Relaxed structures: Sr2CdSb2

In Sr2CdSb2, every Sb atom was replaced by P or Bi. Each began in the structure of Sr2CdSb2, and the atoms and the lattice relaxed within its symmetry.

Sr2CdSb2 (Cmc21), relaxed in MS0 (VASP):
{"group": "Cmc2_1", "cell": {"a": 4.766, "b": 17.907, "c": 7.99}, "sites": [["Cd", "4a", 0, 0.4074, 0.8405], ["Sb", "4a", 0, 0.1715, 0.2507], ["Sb", "4a", 0, 0.4343, 0.2089], ["Sr", "4a", 0, 0.028, 0.9978], ["Sr", "4a", 0, 0.2036, 0.6647]]}

Sr2CdSb2 (Cmc21), relaxed in optB88-vdW (CP2K):
{"group": "Cmc2_1", "cell": {"a": 4.799, "b": 18.173, "c": 7.918}, "sites": [["Cd", "4a", 0, 0.4056, 0.6609], ["Sb", "4a", 0, 0.1754, 0.2608], ["Sb", "4a", 0, 0.4324, 0.2832], ["Sr", "4a", 0, 0.0277, 0.4974], ["Sr", "4a", 0, 0.2019, 0.835]]}

Sr2CdP2 (Cmc21), relaxed in PBEsol (our DFT code):
{"group": "Cmc2_1", "cell": {"a": 4.296, "b": 16.321, "c": 7.441}, "sites": [["Cd", "4a", 0, 0.4041, 0.8459], ["P", "4a", 0, 0.1752, 0.2573], ["P", "4a", 0, 0.4389, 0.2028], ["Sr", "4a", 0, 0.0374, 0], ["Sr", "4a", 0, 0.2035, 0.6566]]}

Sr2CdP2 (Cmc21), relaxed in r2SCAN (our DFT code):
{"group": "Cmc2_1", "cell": {"a": 4.344, "b": 16.561, "c": 7.536}, "sites": [["Cd", "4a", 0, 0.404, 0.8461], ["P", "4a", 0, 0.1744, 0.2574], ["P", "4a", 0, 0.4391, 0.2024], ["Sr", "4a", 0, 0.0371, 0.9999], ["Sr", "4a", 0, 0.2033, 0.6568]]}

Sr2CdP2 (Cmc21), relaxed in MS0 (VASP):
{"group": "Cmc2_1", "cell": {"a": 4.349, "b": 16.603, "c": 7.562}, "sites": [["Cd", "4a", 0, 0.4037, 0.8473], ["P", "4a", 0, 0.1746, 0.2568], ["P", "4a", 0, 0.439, 0.2027], ["Sr", "4a", 0, 0.0371, 0.0012], ["Sr", "4a", 0, 0.2032, 0.6546]]}

Sr2CdP2 (Cmc21), relaxed in optB88-vdW (CP2K):
{"group": "Cmc2_1", "cell": {"a": 4.36, "b": 16.705, "c": 7.526}, "sites": [["Cd", "4a", 0, 0.403, 0.846], ["P", "4a", 0, 0.1771, 0.2523], ["P", "4a", 0, 0.4379, 0.2066], ["Sr", "4a", 0, 0.0377, 0.0021], ["Sr", "4a", 0, 0.2026, 0.6557]]}

Sr2CdBi2 (Cmc21), relaxed in MS0 (VASP):
{"group": "Cmc2_1", "cell": {"a": 4.88, "b": 18.173, "c": 8.017}, "sites": [["Bi", "4a", 0, 0.1724, 0.2441], ["Bi", "4a", 0, 0.431, 0.2149], ["Cd", "4a", 0, 0.4082, 0.8368], ["Sr", "4a", 0, 0.0244, 0.9995], ["Sr", "4a", 0, 0.2038, 0.6674]]}

Sr2CdBi2 (Cmc21), relaxed in optB88-vdW (CP2K):
{"group": "Cmc2_1", "cell": {"a": 4.944, "b": 18.584, "c": 7.971}, "sites": [["Bi", "4a", 0, 0.1748, 0.231], ["Bi", "4a", 0, 0.4294, 0.2227], ["Cd", "4a", 0, 0.4064, 0.8372], ["Sr", "4a", 0, 0.0231, 0.0033], ["Sr", "4a", 0, 0.2022, 0.6683]]}

Sr2CdBi2 (Cmc21), held on the lattice of Sr2CdSb2, relaxed in HSE06 (our DFT code):
{"group": "Cmc2_1", "cell": {"a": 4.766, "b": 17.949, "c": 7.972}, "sites": [["Bi", "4a", 0, 0.175, 0.2403], ["Bi", "4a", 0, 0.431, 0.2179], ["Cd", "4a", 0, 0.4065, 0.8398], ["Sr", "4a", 0, 0.0261, 0.0017], ["Sr", "4a", 0, 0.2024, 0.6629]]}

Sr2CdBi2 (Cmc21), held on the lattice of Sr2CdSb2, relaxed in PBEsol (our DFT code):
{"group": "Cmc2_1", "cell": {"a": 4.732, "b": 17.708, "c": 7.778}, "sites": [["Bi", "4a", 0, 0.1752, 0.2347], ["Bi", "4a", 0, 0.4291, 0.2221], ["Cd", "4a", 0, 0.4067, 0.8378], ["Sr", "4a", 0, 0.0233, 0.0022], ["Sr", "4a", 0, 0.2028, 0.6657]]}

Sr2CdBi2 (Cmc21), held on the lattice of Sr2CdSb2, relaxed in r2SCAN (our DFT code):
{"group": "Cmc2_1", "cell": {"a": 4.768, "b": 17.961, "c": 7.964}, "sites": [["Bi", "4a", 0, 0.1748, 0.2601], ["Bi", "4a", 0, 0.4306, 0.2816], ["Cd", "4a", 0, 0.407, 0.6603], ["Sr", "4a", 0, 0.0257, 0.4983], ["Sr", "4a", 0, 0.2027, 0.8371]]}

Sr2CdBi2 (Cmc21), held on the lattice of Sr2CdSb2, relaxed in MS0 (VASP):
{"group": "Cmc2_1", "cell": {"a": 4.766, "b": 17.906, "c": 7.992}, "sites": [["Bi", "4a", 0, 0.174, 0.2433], ["Bi", "4a", 0, 0.4305, 0.2164], ["Cd", "4a", 0, 0.4076, 0.8399], ["Sr", "4a", 0, 0.026, 0.0006], ["Sr", "4a", 0, 0.2036, 0.6625]]}

Sr2CdBi2 (Cmc21), held on the lattice of Sr2CdSb2, relaxed in optB88-vdW (CP2K):
{"group": "Cmc2_1", "cell": {"a": 4.799, "b": 18.176, "c": 7.916}, "sites": [["Bi", "4a", 0, 0.1762, 0.2301], ["Bi", "4a", 0, 0.4284, 0.2252], ["Cd", "4a", 0, 0.4064, 0.8387], ["Sr", "4a", 0, 0.0239, 0.005], ["Sr", "4a", 0, 0.202, 0.6636]]}
